Relaxed structures: amorphous Fe59Al18B18Si5

A learned potential made each cell by melting and quenching, and DFT then relaxed it at 0 K.

A cell of the glass, with its volume free (18 Al, 18 B, 59 Fe and 5 Si atoms), relaxed in r2SCAN:
100
Lattice="10.3242 0 0 0 10.3242 0 0 0 10.3242" pbc="T T T"
Al 6.74 4.673 0.255
B 1.047 5.206 0.457
Fe 8.483 2.654 0.585
Fe 9.224 4.902 0.669
B 4.505 4.264 0.768
Fe 7.414 0.471 0.932
Fe 5.961 8.564 0.927
Al 4.457 0.338 1.077
Fe 3.052 2.64 1.151
Fe 7.621 6.874 1.25
Fe 5.936 2.429 1.294
Fe 9.938 9.441 1.598
Al 3.71 7.779 1.676
Al 0.859 1.667 1.775
Fe 2.802 5.306 1.828
Fe 1.21 7.322 1.85
Fe 2.154 9.825 2.092
Fe 5.43 5.832 2.161
B 8.949 0.897 2.412
Si 0.371 4.97 2.425
B 7.562 1.987 2.559
Fe 7.452 4.321 2.567
Fe 9.431 3.008 2.792
Fe 4.507 3.616 2.871
Fe 9.309 6.888 3.028
Al 7.918 9.039 3.017
Fe 5.965 0.483 3.158
B 4.008 9.754 3.216
Al 3.077 1.58 3.347
B 7.235 6.367 3.276
Fe 5.635 7.938 3.387
Fe 1.7 3.712 3.84
Al 0.674 8.74 3.755
Fe 0.242 0.874 3.953
Fe 3.047 7.944 3.952
Al 3.76 5.617 4.062
Fe 1.228 6.195 4.225
Al 6.371 2.783 4.429
Fe 8.159 1.069 4.481
Fe 8.652 5.03 4.647
Fe 6.078 5.237 4.622
B 4.541 9.245 4.823
Fe 2.575 10.102 4.933
Si 9.913 3.051 5.001
B 9.803 6.932 5.134
Fe 7.652 7.228 5.091
Fe 4.667 1.044 5.222
Fe 3.703 3.292 5.206
Fe 6.608 9.486 5.164
Fe 9.23 8.985 5.381
B 2.299 4.875 5.635
B 2.868 6.748 5.701
B 0.683 10.076 5.739
Al 1.705 1.891 5.845
Al 5.322 7.406 5.92
B 3.32 8.507 5.94
Fe 1.181 7.996 5.983
Fe 0.28 5.141 6.232
Fe 9.651 1.179 6.366
B 8.106 10.275 6.397
Fe 7.992 3.193 6.49
Fe 4.209 5.316 6.569
Fe 6.561 1.143 6.774
Fe 5.399 3.189 6.826
Al 6.826 5.356 6.962
B 2.122 5.909 7.125
Fe 4.758 9.666 7.099
Al 9.129 6.832 7.351
Fe 7.346 8.688 7.374
Fe 3.531 1.643 7.48
Si 10.138 3.214 7.59
Fe 2.354 3.809 7.55
Al 2.28 9.72 7.631
Fe 3.47 7.496 7.708
Al 9.943 9.399 7.754
B 5.152 6.3 8.132
Fe 0.91 1.333 8.246
Fe 1.131 7.482 8.242
Fe 8.321 0.815 8.413
B 3.316 5.622 8.478
Fe 8.525 4.537 8.684
Fe 0.581 5.237 8.742
Fe 5.053 4.426 8.819
Si 5.545 8.224 8.829
Al 6.845 2.635 8.888
B 4.014 0.308 8.958
Fe 7.196 6.619 9.08
Fe 6.03 0.195 9.213
B 2.444 2.535 9.198
Fe 4.485 2.251 9.595
Fe 3.525 8.866 9.775
Al 8.06 8.928 9.82
Fe 2.777 4.385 9.937
Fe 0.551 3.083 10.018
Fe 0.982 9.095 10.024
Fe 2.285 0.714 10.112
Si 9.859 0.719 10.121
Fe 2.285 6.784 10.084
Fe 4.739 6.348 10.214
Al 9.869 7.081 10.18

A cell of the glass, with its volume free (18 Al, 18 B, 59 Fe and 5 Si atoms), relaxed in r2SCAN:
100
Lattice="10.3378 0 0 0 10.3378 0 0 0 10.3378" pbc="T T T"
Fe 9.53 7.372 0.038
Si 1.975 4.091 0.202
Si 5.786 4.968 0.272
Al 0.218 9.653 0.428
Fe 9.219 1.578 0.489
Fe 1.455 1.681 0.624
Fe 10.01 4.073 0.63
Fe 8.114 5.506 0.749
Si 4.106 1.159 0.768
Al 6.547 7.491 0.866
Fe 1.88 7.847 0.851
Fe 6.472 0.818 1.254
Al 7.332 3.185 1.286
Fe 4.019 3.496 1.343
Al 3.466 5.83 1.359
Fe 8.207 9.544 1.51
Si 0.451 6.141 1.636
Fe 4.23 8.102 1.83
B 5.962 9.314 2.039
B 0.081 2.586 2.082
Al 2.351 9.885 2.108
Fe 1.525 4.253 2.601
Al 8.487 7.081 2.585
Fe 0.17 8.402 2.583
Fe 0.226 0.624 2.652
Fe 5.89 5.138 2.656
Fe 2.607 1.976 2.831
Al 9.281 4.344 2.926
Fe 8.324 1.757 2.964
Al 5.576 2.168 3.043
B 4.464 6.656 3.305
Al 2.271 7.267 3.26
B 9.06 9.766 3.314
B 7.231 3.639 3.446
Fe 6.194 7.769 3.464
Fe 7.059 10.052 3.676
Al 3.796 4.33 3.766
Al 4.496 9.922 3.754
Fe 0.123 2.542 4.151
Fe 7.717 5.46 4.331
Fe 10.287 6.363 4.251
B 0.105 9.537 4.337
B 0.628 4.514 4.45
Fe 3.976 1.98 4.804
Fe 8.729 8.23 4.794
Fe 9.131 0.638 4.951
Al 1.693 0.698 4.954
Fe 5.395 5.929 4.976
Fe 5.94 3.545 5.069
Fe 2.039 3.322 5.207
Fe 2.14 5.755 5.265
Fe 3.85 7.675 5.281
Fe 1.436 8.404 5.273
Al 8.291 2.931 5.377
Fe 6.354 1.064 5.515
B 7.131 6.923 5.616
Fe 6.035 8.67 5.622
B 8.788 6.345 5.879
B 7.769 9.746 5.895
Fe 4.093 0.002 6.196
Fe 9.93 4.614 6.175
Fe 4.152 4.422 6.45
B 4.854 2.189 6.582
Fe 9.939 9.484 6.643
Fe 0.19 2.047 6.734
B 2.704 8.607 6.756
Fe 7.394 5.037 6.912
Al 0.363 6.934 6.868
Fe 2.835 2.154 7.065
Fe 8.273 0.943 7.164
Al 5.434 6.747 7.28
Fe 8.042 7.819 7.331
Fe 1.932 0.013 7.379
Fe 6.637 2.723 7.486
B 8.833 3.374 7.525
Al 1.814 4.462 7.507
Fe 2.928 6.68 7.537
Al 6.417 9.726 7.748
Fe 4.152 8.834 8.034
B 4.573 3.161 8.069
Fe 4.693 0.978 8.449
B 5.833 4.487 8.384
B 9.737 8.534 8.513
Fe 1.424 8.372 8.62
Fe 10.121 0.47 8.735
B 1.51 1.482 8.697
Al 9.399 5.432 8.66
B 8.839 2.127 8.753
Fe 0.266 3.14 8.903
Fe 3.902 4.99 9.143
Fe 7.01 6.338 9.078
Fe 7.733 3.798 9.345
Fe 7.227 1.041 9.445
Fe 3.092 2.508 9.379
Fe 1.443 6.115 9.501
Fe 8.022 9.052 9.505
Si 3.691 7.496 9.769
Fe 2.668 10.061 9.818
Fe 5.527 2.772 9.87
Fe 5.412 9.482 10.203

A cell of the glass, with its volume free (18 Al, 18 B, 59 Fe and 5 Si atoms), relaxed in r2SCAN:
100
Lattice="10.3565 0 0 0 10.3565 0 0 0 10.3565" pbc="T T T"
B 0.206 7.621 0.184
B 5.04 1.308 0.306
Fe 1.428 6.028 0.469
Fe 8.355 10.338 0.465
Fe 1.981 8.656 0.678
Fe 9.065 6.379 0.839
Fe 3.278 0.301 1.007
Fe 0.385 3.737 0.989
Al 5.588 7.272 1.032
Si 8.349 4.099 1.395
Fe 5.8 9.952 1.379
B 4 8.69 1.603
Al 7.006 1.847 1.654
Fe 2.863 4.296 1.733
Fe 10.075 9.19 1.656
Al 5.287 4.54 1.885
Fe 7.681 8.436 1.939
B 1.435 0.071 1.971
Al 9.828 1.347 1.998
Fe 1.834 2.134 2.162
Fe 4.476 2.172 2.162
B 1.229 5.327 2.274
Fe 7.194 5.986 2.376
Al 3.298 6.616 2.425
Fe 0.71 7.308 2.65
B 4.309 9.977 2.827
B 8.937 7.027 2.914
Fe 9.71 5.16 2.983
B 1.038 3.835 3.144
Fe 2.532 8.882 3.133
Fe 8.155 0.027 3.348
Fe 5.294 8.232 3.39
B 9.328 8.59 3.548
Fe 8.809 2.928 3.635
Fe 5.812 0.747 3.706
Fe 3.001 0.917 3.721
Fe 6.291 3.194 3.851
Fe 3.23 3.687 3.923
Fe 0.51 10.118 3.852
Fe 5.407 5.79 4.083
Fe 1.622 5.663 4.274
Fe 7.481 7.777 4.319
B 4.563 2.192 4.419
Al 7.778 5.18 4.63
Al 1.15 2.245 4.731
B 7.403 1.528 4.798
Fe 3.536 6.889 5.039
Al 9.778 6.78 5.064
Si 1.544 8.236 5.236
Fe 4.334 9.816 5.174
Fe 9.382 1.225 5.291
Fe 10.14 4.304 5.309
Fe 9.417 9.206 5.579
Fe 7.004 9.852 5.588
Fe 1.873 0.062 5.841
Fe 4.895 3.878 5.769
Si 5.496 7.864 5.828
Fe 7.686 3.201 5.95
Fe 3.329 1.983 6.024
Al 2.255 4.142 6.328
Al 5.645 1.546 6.481
Fe 6.147 5.683 6.451
Fe 1.421 6.364 6.605
Fe 7.664 7.63 6.747
B 3.589 0.219 7.046
Fe 8.628 5.347 7.088
Fe 3.37 8.48 7.086
Fe 7.953 1.154 7.207
Al 0.051 0.254 7.405
Fe 3.691 5.999 7.377
Al 9.742 2.952 7.476
B 0.198 5.103 7.492
Al 10.081 7.722 7.58
Fe 5.626 9.646 7.712
Fe 1.91 1.981 7.966
Fe 4.006 3.61 8.101
Al 6.638 3.72 8.075
Fe 8.355 9.349 8.231
Al 5.594 7.071 8.466
Fe 4.081 1.152 8.779
Fe 1.681 4.644 8.8
Al 1.958 7.32 8.845
Si 2.262 9.952 8.768
Si 8.055 6.727 8.984
B 9.033 0.708 9.065
Fe 6.821 1.237 9.399
B 0.598 2.959 9.4
Fe 9.473 4.708 9.386
Fe 0.095 9.299 9.457
Fe 4.076 8.596 9.736
Fe 6.812 8.695 9.801
B 5.325 10.194 9.752
Al 3.871 5.435 9.994
Fe 9.044 2.363 10.126
B 7.295 3.273 10.144
Fe 5.287 3.229 10.163
Fe 0.838 1.012 10.287
Al 2.793 2.707 10.258
Fe 6.732 5.274 10.297
B 8.897 8.294 10.325

A cell of the glass, with its volume free (18 Al, 18 B, 59 Fe and 5 Si atoms), relaxed in r2SCAN:
100
Lattice="10.3496 0 0 0 10.3496 0 0 0 10.3496" pbc="T T T"
Fe 0.759 0.066 0.198
Fe 8.631 3.396 0.165
Fe 5.308 5.983 0.199
Fe 4.621 8.398 0.267
Al 7.403 7.49 0.451
Fe 6.484 2.252 0.617
Al 2.356 6.518 0.642
Fe 9.77 6.361 0.656
Fe 6.528 9.995 0.807
B 5.312 3.989 0.852
Fe 8.83 0.875 1
B 2.19 3.83 1.087
Fe 3.897 2.52 1.194
Fe 9.441 8.803 1.258
Fe 0.488 2.527 1.442
B 2.211 1.096 1.505
Fe 7.154 4.946 1.603
Fe 2.441 9.271 1.624
B 4.402 6.975 1.805
Fe 3.842 4.924 1.932
B 4.747 9.773 1.913
B 5.321 1.092 2.004
B 7.089 1.001 2.121
Si 9.499 4.534 2.154
Si 0.621 7.405 2.533
Fe 6.015 8.145 2.516
Fe 8.195 2.602 2.599
Fe 1.375 5.022 2.586
Al 0.256 0.301 2.719
B 4.007 8.562 2.839
Fe 5.414 3.274 3.01
Al 8.292 6.994 2.979
Fe 3.604 0.696 3.111
Fe 2.433 2.873 3.112
Fe 2.833 6.941 3.076
Fe 7.956 9.792 3.152
Al 5.7 5.921 3.561
Fe 10.215 2.76 3.821
Fe 6.381 1.339 3.936
Fe 7.909 4.675 3.942
Fe 9.802 8.636 4.145
Al 2.223 9.145 4.198
Al 3.55 4.809 4.447
Al 10.335 4.919 4.756
Fe 9.245 0.703 4.945
Al 1.479 1.298 4.905
Fe 6.7 7.896 4.933
Si 8.088 2.702 5.003
Fe 1.099 7.1 4.969
Fe 3.995 7.609 5.045
Al 5.167 9.825 5.004
Al 4.123 2.148 5.197
B 7.046 5.794 5.341
Fe 9.025 6.693 5.474
Fe 1.872 3.551 5.607
Fe 6.065 3.753 5.626
Fe 0.641 9.643 6.069
Fe 3.039 0.057 6.242
Fe 6.846 1.175 6.217
Fe 5.164 5.963 6.224
Al 8.704 8.938 6.376
Al 10.031 2.715 6.588
Fe 8.159 4.568 6.645
Al 2.351 5.786 6.584
B 5.256 7.925 6.735
B 4.982 0.643 6.921
B 0.278 7.552 6.939
Fe 3.966 3.951 7.04
Fe 2.392 8.231 6.992
Fe 7.345 6.873 7.074
B 5.48 2.406 7.213
Fe 10.217 5.439 7.317
Fe 6.59 9.386 7.303
Fe 8.836 0.726 7.565
Si 1.391 0.759 7.973
Fe 3.556 1.706 7.966
Al 1.627 3.655 8.044
Fe 4.334 9.378 8.095
Fe 5.847 4.916 8.23
Fe 7.46 2.921 8.281
Fe 0.19 9.217 8.388
B 9.406 3.916 8.527
Al 3.828 6.648 8.528
Fe 9.106 7.404 8.613
Fe 6.096 0.93 8.727
Fe 1.236 6.632 8.8
Fe 6.059 7.464 8.771
Fe 10.031 1.973 9.207
Fe 8.039 5.44 9.248
Si 4.989 2.925 9.287
B 6.022 9.342 9.339
Fe 8.193 9.591 9.319
Al 2.379 8.799 9.47
B 7.967 1.343 9.573
Fe 3.32 4.432 9.762
Fe 2.095 2.162 9.963
B 6.63 4.169 10.038
Fe 0.576 4.469 10.129
B 0.322 8.056 10.104
Al 4.053 0.448 10.266
